Relaxed structures: Fm-3m Na2S(111) on F-43m ZnSe(110)

5 cells of Na2S(111) on 4 of ZnSe(110), with [1-21] along [1-10]; the film is strained by +0.7% and −1.4% in the plane and +0.3% along its normal. The learned potential PET-MAD placed the film on the substrate, for up to three pairs of terminations. DFT then relaxed up to 6 Å on each side of the interface, with the rest of the substrate held and the rest of the film rigid, and the same atoms of each slab alone.

The interface (50 Na, 25 S, 40 Se and 40 Zn atoms), relaxed in r2SCAN+rVV10:
155
Lattice="-7.9828 0 0 -3.9914 -11.2894 0 0 0 50.4" pbc="T T F"
Se -7.986 -6.933 6.5
Se -3.995 -6.933 6.5
Se -7.986 -1.288 6.5
Se -3.995 -1.288 6.5
Zn -9.983 -8.054 7.133
Zn -5.992 -8.054 7.133
Zn -5.992 -2.409 7.133
Zn -2 -2.409 7.133
Zn -7.982 -5.657 8.569
Zn -3.991 -5.657 8.569
Zn -7.982 -0.012 8.569
Zn -3.991 -0.012 8.569
Se -9.979 -9.882 8.67
Se -5.988 -9.882 8.67
Se -5.988 -4.237 8.67
Se -1.996 -4.237 8.67
Se -7.982 -7.038 10.625
Se -3.991 -7.038 10.625
Se -7.982 -1.393 10.625
Se -3.991 -1.393 10.625
Zn -9.977 -8.457 10.669
Zn -5.986 -8.457 10.669
Zn -5.986 -2.812 10.669
Zn -1.994 -2.812 10.669
Se -9.979 -9.878 12.638
Se -5.987 -9.878 12.638
Zn -7.983 -5.645 12.638
Zn -3.991 -5.645 12.638
Se -5.987 -4.234 12.638
Se -1.996 -4.234 12.638
Zn -3.991 0 12.638
Zn 0 0 12.638
Zn -9.979 -8.467 14.634
Zn -5.987 -8.467 14.634
Se -7.983 -7.056 14.634
Se -3.991 -7.056 14.634
Zn -5.987 -2.822 14.634
Zn -1.996 -2.822 14.634
Se -7.983 -1.411 14.634
Se -3.991 -1.411 14.634
Se -9.979 -9.878 16.63
Se -5.987 -9.878 16.63
Zn -7.983 -5.645 16.63
Zn -3.991 -5.645 16.63
Se -5.987 -4.234 16.63
Se -1.996 -4.234 16.63
Zn -3.991 0 16.63
Zn 0 0 16.63
Zn -9.979 -8.467 18.625
Zn -5.987 -8.467 18.625
Se -7.983 -7.056 18.625
Se -3.991 -7.056 18.625
Zn -5.987 -2.822 18.625
Zn -1.996 -2.822 18.625
Se -7.983 -1.411 18.625
Se -3.991 -1.411 18.625
Se -9.968 -9.913 20.574
Se -5.999 -9.905 20.608
Zn -7.972 -5.591 20.567
Zn -3.999 -5.622 20.585
Se -5.975 -4.184 20.642
Se -2.006 -4.201 20.631
Zn -0.002 -0.005 20.6
Zn -3.993 -0.062 20.705
Se -7.969 -7.095 22.499
Se -3.992 -7.114 22.528
Zn -9.946 -8.504 22.558
Zn -6.006 -8.545 22.638
Zn -2.064 -2.743 22.623
Se -7.983 -1.42 22.602
Zn -5.918 -2.772 22.682
Se -3.992 -1.297 22.836
Zn -8.032 -5.317 24.049
Zn -4.022 -10.823 24.069
Zn -3.966 -5.309 24.072
Se -9.973 -9.767 24.574
Se -6.007 -4.24 24.647
Se -2.004 -4.126 24.638
Se -5.979 -9.684 24.757
Zn -7.981 -11.122 25.08
Na -5.378 -7.133 27.023
Na -5.473 -2.703 26.988
Na -1.2 -0.244 27.059
Na -9.497 -9.061 27.187
Na -9.347 -4.78 27.319
S -4.032 -0.322 27.357
S -8.01 -7.022 28.096
S -4.045 -4.825 28.101
S -8.011 -2.491 28.108
S -4.032 -9.304 28.214
Na -6.663 -9.269 28.936
Na -2.713 -2.522 28.875
Na -6.65 -4.798 29.024
Na -6.676 -0.272 28.957
Na -2.747 -7.022 29.087
Na -4.041 -9.296 30.92
Na -8.036 -7.024 30.875
Na -4.049 -4.77 30.877
Na -8.036 -2.52 30.856
Na -4.042 -0.259 30.993
S -6.716 -9.314 31.787
S -6.7 -4.772 31.841
S -2.715 -2.489 31.763
S -6.661 -0.266 31.797
S -2.704 -7.027 31.863
Na -9.349 -9.29 32.765
Na -5.357 -7.032 32.765
Na -9.349 -4.774 32.765
Na -5.357 -2.516 32.765
Na -1.366 -0.258 32.765
Na -6.703 -9.291 34.632
Na -2.712 -7.033 34.632
Na -6.703 -4.775 34.632
Na -2.712 -2.517 34.632
Na -6.703 -0.259 34.632
S -9.357 -9.29 35.574
S -5.366 -7.032 35.574
S -9.357 -4.774 35.574
S -5.366 -2.516 35.574
S -1.374 -0.258 35.574
Na -4.027 -9.29 36.515
Na -8.018 -7.032 36.515
Na -4.027 -4.774 36.515
Na -8.018 -2.516 36.515
Na -4.027 -0.258 36.515
Na -9.364 -9.291 38.382
Na -5.372 -7.033 38.382
Na -9.364 -4.775 38.382
Na -5.372 -2.517 38.382
Na -1.381 -0.259 38.382
S -4.035 -9.29 39.325
S -8.027 -7.032 39.325
S -4.035 -4.774 39.325
S -8.027 -2.516 39.325
S -4.035 -0.258 39.325
Na -6.694 -9.293 40.261
Na -2.702 -7.035 40.261
Na -6.694 -4.777 40.261
Na -2.702 -2.519 40.261
Na -6.694 -0.261 40.261
Na -4.033 -9.285 42.111
Na -8.025 -7.027 42.111
Na -4.033 -4.77 42.111
Na -8.025 -2.512 42.111
Na -4.033 -0.254 42.111
S -6.692 -9.289 43.094
S -2.7 -7.031 43.094
S -6.692 -4.773 43.094
S -2.7 -2.515 43.094
S -6.692 -0.258 43.094
Na -9.349 -9.29 43.955
Na -5.358 -7.032 43.955
Na -9.349 -4.774 43.955
Na -5.358 -2.516 43.955
Na -1.366 -0.258 43.955

The strained slab of Fm-3m Na2S(111) alone (50 Na and 25 S atoms), relaxed in r2SCAN+rVV10:
75
Lattice="-7.9828 0 0 -3.9914 -11.2894 0 0 0 30.24" pbc="T T F"
Na -9.355 -9.29 6.756
Na -5.366 -7.028 6.754
Na -9.357 -4.772 6.756
Na -5.364 -2.511 6.751
Na -1.376 -0.256 6.756
S -4.028 -9.287 7.61
S -8.019 -7.03 7.615
S -4.029 -4.769 7.612
S -8.019 -2.513 7.613
S -4.028 -0.255 7.614
Na -6.683 -9.288 8.588
Na -2.691 -7.035 8.583
Na -6.681 -4.77 8.588
Na -2.692 -2.515 8.584
Na -6.683 -0.259 8.587
Na -4.043 -9.289 10.431
Na -8.034 -7.03 10.431
Na -4.042 -4.774 10.428
Na -8.036 -2.515 10.431
Na -4.043 -0.258 10.432
S -6.693 -9.288 11.373
S -2.701 -7.031 11.372
S -6.692 -4.771 11.373
S -2.702 -2.514 11.372
S -6.693 -0.256 11.372
Na -9.346 -9.288 12.298
Na -5.355 -7.03 12.298
Na -9.346 -4.772 12.298
Na -5.355 -2.514 12.298
Na -1.363 -0.256 12.298
Na -6.7 -9.289 14.165
Na -2.709 -7.031 14.165
Na -6.7 -4.773 14.165
Na -2.709 -2.515 14.165
Na -6.7 -0.257 14.165
S -9.354 -9.288 15.108
S -5.363 -7.03 15.108
S -9.354 -4.772 15.108
S -5.363 -2.514 15.108
S -1.372 -0.256 15.108
Na -4.025 -9.288 16.049
Na -8.016 -7.03 16.049
Na -4.024 -4.772 16.049
Na -8.016 -2.514 16.049
Na -4.024 -0.256 16.049
Na -9.361 -9.289 17.916
Na -5.37 -7.031 17.916
Na -9.361 -4.773 17.916
Na -5.37 -2.515 17.916
Na -1.379 -0.257 17.916
S -4.033 -9.288 18.858
S -8.024 -7.03 18.858
S -4.033 -4.772 18.858
S -8.024 -2.514 18.858
S -4.033 -0.256 18.858
Na -6.691 -9.291 19.795
Na -2.7 -7.033 19.795
Na -6.691 -4.775 19.795
Na -2.7 -2.517 19.795
Na -6.691 -0.259 19.795
Na -4.031 -9.283 21.644
Na -8.022 -7.025 21.644
Na -4.031 -4.768 21.644
Na -8.022 -2.51 21.644
Na -4.031 -0.252 21.644
S -6.689 -9.287 22.628
S -2.698 -7.029 22.628
S -6.689 -4.771 22.628
S -2.698 -2.513 22.628
S -6.689 -0.256 22.628
Na -9.347 -9.288 23.489
Na -5.355 -7.03 23.489
Na -9.347 -4.772 23.489
Na -5.355 -2.514 23.489
Na -1.364 -0.256 23.489
